Relaxed crystal structures

MgZn2 (P63/mmc), relaxed in LDA:
{"group": "P6_3/mmc", "cell": {"a": 5.039, "c": 8.275}, "sites": [["Mg", "4f", "1/3", "2/3", 0.0626], ["Zn", "2a", 0, 0, 0], ["Zn", "6h", 0.8306, 0.6612, 0.25]]}

MgZn (P63/mmc), relaxed in r2SCAN:
{"group": "P6_3/mmc", "cell": {"a": 5.261, "c": 8.806}, "sites": [["Mg", "4f", "1/3", "2/3", 0.0653], ["Mg", "2a", 0, 0, 0], ["Zn", "6h", 0.8279, 0.6558, 0.25]]}

Mg2CdZn3 (P63/mmc), relaxed in r2SCAN:
{"group": "P6_3/mmc", "cell": {"a": 5.229, "c": 8.847}, "sites": [["Mg", "4f", "1/3", "2/3", 0.0687], ["Cd", "2a", 0, 0, 0], ["Zn", "6h", 0.8272, 0.6544, 0.25]]}

Li2Zn3Al (P63/mmc), relaxed in r2SCAN:
{"group": "P6_3/mmc", "cell": {"a": 5.096, "c": 8.428}, "sites": [["Li", "4f", "1/3", "2/3", 0.06], ["Al", "2a", 0, 0, 0], ["Zn", "6h", 0.8295, 0.659, 0.25]]}

Mg2Zn3Si (P63/mmc), relaxed in r2SCAN:
{"group": "P6_3/mmc", "cell": {"a": 5.283, "c": 8.074}, "sites": [["Mg", "4f", "1/3", "2/3", 0.0645], ["Si", "2a", 0, 0, 0], ["Zn", "6h", 0.8258, 0.6516, 0.25]]}

Mg2CuZn3 (P63/mmc), relaxed in r2SCAN:
{"group": "P6_3/mmc", "cell": {"a": 5.068, "c": 8.311}, "sites": [["Mg", "4f", "1/3", "2/3", 0.059], ["Cu", "2a", 0, 0, 0], ["Zn", "6h", 0.8325, 0.665, 0.25]]}
